Relaxed structures: P63/mmc Mg(10-11) on I-42d CuPN2(110)

4 cells of Mg(10-11) on 3 of CuPN2(110), with [1-210] along [1-10]; the film is strained by +0.2% and −2.5% in the plane and +0.9% along its normal. The learned potential PET-MAD placed the film on the substrate, for up to three pairs of terminations. DFT then relaxed up to 6 Å on each side of the interface, with the rest of the substrate held and the rest of the film rigid, and the same atoms of each slab alone.

The interface (Cu36Mg40N72P36), relaxed in r2SCAN+rVV10:
184
Lattice="3.9928 4.8645 0 -10.8861 4.8645 0 0 0 43.2" pbc="T T F"
N -3.778 3.248 6.757
N 1.181 3.248 6.757
N -4.745 8.113 6.757
Cu -0.231 2.076 7.05
Cu -6.157 6.941 7.05
Cu -1.198 6.941 7.05
N -6.874 5.206 7.524
N -1.915 5.206 7.524
N 3.045 5.206 7.524
P -8.328 4.457 7.614
P -3.369 4.457 7.614
P 1.591 4.457 7.614
Cu -2.926 2.503 8.56
Cu 2.034 2.503 8.56
N -9.339 5.368 8.555
N -4.38 5.368 8.555
N 0.58 5.368 8.555
Cu -3.893 7.367 8.56
P -5.935 4.859 8.828
P -0.975 4.859 8.828
P 3.985 4.859 8.828
N -6.02 3.24 9.095
N -1.06 3.24 9.095
N -6.987 8.104 9.095
N -0.592 0.812 10.149
N -6.518 5.677 10.149
N -1.558 5.677 10.149
P -5.441 2.437 10.39
P -0.482 2.437 10.39
Cu -8.41 4.848 10.373
Cu -3.45 4.848 10.373
Cu 1.509 4.848 10.373
P -6.408 7.302 10.39
N -3.859 2.829 10.623
N 1.1 2.829 10.623
N -4.826 7.694 10.623
N -6.345 2.841 11.71
N -1.385 2.841 11.71
N -7.312 7.706 11.71
Cu 0 0 11.944
P -2.963 2.432 11.944
P 1.996 2.432 11.944
Cu -5.927 4.864 11.944
Cu -0.967 4.864 11.944
P -3.93 7.297 11.944
N -8.978 5.678 12.21
N -4.018 5.678 12.21
N 0.941 5.678 12.21
N -3.535 3.246 13.251
N 1.425 3.246 13.251
N -4.502 8.111 13.251
Cu -5.443 2.432 13.517
Cu -0.483 2.432 13.517
P -8.406 4.864 13.517
P -3.447 4.864 13.517
P 1.513 4.864 13.517
Cu -6.41 7.297 13.517
N -6.836 5.267 13.783
N -1.877 5.267 13.783
N 3.083 5.267 13.783
N -9.316 5.267 14.824
N -4.356 5.267 14.824
N 0.603 5.267 14.824
P 0 0 15.09
Cu -2.963 2.432 15.09
Cu 1.996 2.432 15.09
P -5.927 4.864 15.09
P -0.967 4.864 15.09
Cu -3.93 7.297 15.09
N -6.015 3.246 15.357
N -1.055 3.246 15.357
N -6.982 8.111 15.357
N -0.572 0.814 16.397
N -6.498 5.678 16.397
N -1.539 5.678 16.397
P -5.443 2.432 16.663
P -0.483 2.432 16.663
Cu -8.406 4.864 16.663
Cu -3.447 4.864 16.663
Cu 1.513 4.864 16.663
P -6.41 7.297 16.663
N -3.873 2.834 16.93
N 1.087 2.834 16.93
N -4.84 7.699 16.93
N -1.393 2.834 17.971
N -7.32 7.699 17.971
N -2.36 7.699 17.971
Cu 0 0 18.237
P -2.963 2.432 18.237
P 1.996 2.432 18.237
Cu -5.927 4.864 18.237
Cu -0.967 4.864 18.237
P -3.93 7.297 18.237
N -8.978 5.678 18.503
N -4.018 5.678 18.503
N 0.941 5.678 18.503
N -3.535 3.246 19.544
N 1.425 3.246 19.544
N -4.502 8.111 19.544
Cu -5.437 2.433 19.807
Cu -0.485 2.451 19.807
P -8.402 4.865 19.812
P -3.44 4.866 19.818
P 1.508 4.87 19.821
Cu -6.408 7.297 19.797
N -0.91 0.424 20.062
N -6.823 5.261 20.061
N -1.868 5.282 20.085
N -9.304 5.267 21.122
N -4.336 5.256 21.137
N 0.618 5.273 21.142
Cu -8.893 7.265 21.347
Cu -3.91 7.26 21.347
P 0.004 0.024 21.366
Cu -2.963 2.41 21.402
P -5.908 4.851 21.365
P -0.956 4.882 21.397
N -1.075 3.263 21.643
N -7.026 8.129 21.616
N -6.012 3.236 21.655
N -0.544 0.84 22.689
N -6.495 5.679 22.664
N -1.518 5.674 22.741
P -0.416 2.474 22.923
P -6.362 7.307 22.867
P -5.389 2.439 22.958
N 1.157 2.944 23.116
N -4.818 7.829 23.066
N -3.823 2.913 23.204
Cu -8.403 5.01 23.158
Cu -3.444 4.975 23.245
Cu 1.579 4.979 23.237
N -6.321 2.842 24.286
N -1.238 2.877 24.312
N -7.195 7.632 24.278
P 2.008 2.564 24.536
Cu -5.773 4.739 24.528
P -4.028 7.518 24.527
Cu -6.616 9.511 24.513
P -2.924 2.599 24.619
Cu -0.634 4.796 24.7
N -9.21 5.878 24.938
N -4.332 5.959 24.894
N 0.977 5.862 25.009
Mg -0.031 1.977 26.06
Mg 1.99 4.452 26.208
Mg -6.158 6.919 26.195
Mg -3.704 4.733 26.336
Mg -8.387 4.626 26.359
Mg -1.938 7.358 26.368
Mg -3.058 2.03 27.164
Mg -0.995 4.559 27.319
Mg -6.134 4.723 28.6
Mg -4.139 7.134 28.755
Mg -6.523 8.982 28.794
Mg -0.68 2.131 28.977
Mg -8.487 6.571 29.022
Mg 1.326 4.585 29.087
Mg -3.166 4.22 29.352
Mg -1.142 6.706 29.353
Mg -2.704 1.814 31.287
Mg -8.147 4.247 31.287
Mg -0.707 4.247 31.287
Mg -6.15 6.679 31.287
Mg 0.36 1.336 31.693
Mg -5.083 3.768 31.693
Mg 2.356 3.768 31.693
Mg -3.087 6.2 31.693
Mg -2.678 3.828 33.717
Mg -8.121 6.26 33.717
Mg -0.682 6.26 33.717
Mg -6.125 8.692 33.717
Mg -1.609 0.92 34.143
Mg -7.052 3.352 34.143
Mg 0.387 3.352 34.143
Mg -5.056 5.784 34.143
Mg 0.797 0.978 36.195
Mg -4.646 3.41 36.195
Mg 2.793 3.41 36.195
Mg -2.65 5.843 36.195
Mg -1.597 2.949 36.558
Mg -7.04 5.381 36.558
Mg 0.399 5.381 36.558
Mg -5.044 7.813 36.558

The strained slab of P63/mmc Mg(10-11) alone (Mg40), relaxed in r2SCAN+rVV10:
40
Lattice="3.9928 4.8645 0 -10.8861 4.8645 0 0 0 24" pbc="T T F"
Mg 1.242 2.701 6.823
Mg -4.201 5.133 6.823
Mg 3.239 5.133 6.823
Mg -2.204 7.566 6.823
Mg -3.159 2.237 7.178
Mg -8.602 4.669 7.178
Mg -1.163 4.669 7.178
Mg -6.606 7.101 7.178
Mg -0.748 2.295 9.278
Mg -6.191 4.728 9.278
Mg 1.248 4.728 9.278
Mg -4.195 7.16 9.278
Mg -3.125 4.236 9.702
Mg -8.568 6.669 9.702
Mg -1.129 6.669 9.702
Mg -6.572 9.101 9.702
Mg -2.704 1.852 11.795
Mg -8.147 4.284 11.795
Mg -0.707 4.284 11.795
Mg -6.15 6.716 11.795
Mg 0.36 1.373 12.201
Mg -5.084 3.805 12.201
Mg 2.356 3.805 12.201
Mg -3.087 6.237 12.201
Mg -2.678 3.865 14.225
Mg -8.122 6.297 14.225
Mg -0.682 6.297 14.225
Mg -6.125 8.73 14.225
Mg -1.609 0.957 14.651
Mg -7.052 3.389 14.651
Mg 0.387 3.389 14.651
Mg -5.056 5.821 14.651
Mg 0.796 1.015 16.702
Mg -4.646 3.448 16.702
Mg 2.793 3.448 16.702
Mg -2.65 5.88 16.702
Mg -1.597 2.986 17.066
Mg -7.04 5.418 17.066
Mg 0.399 5.418 17.066
Mg -5.044 7.85 17.066
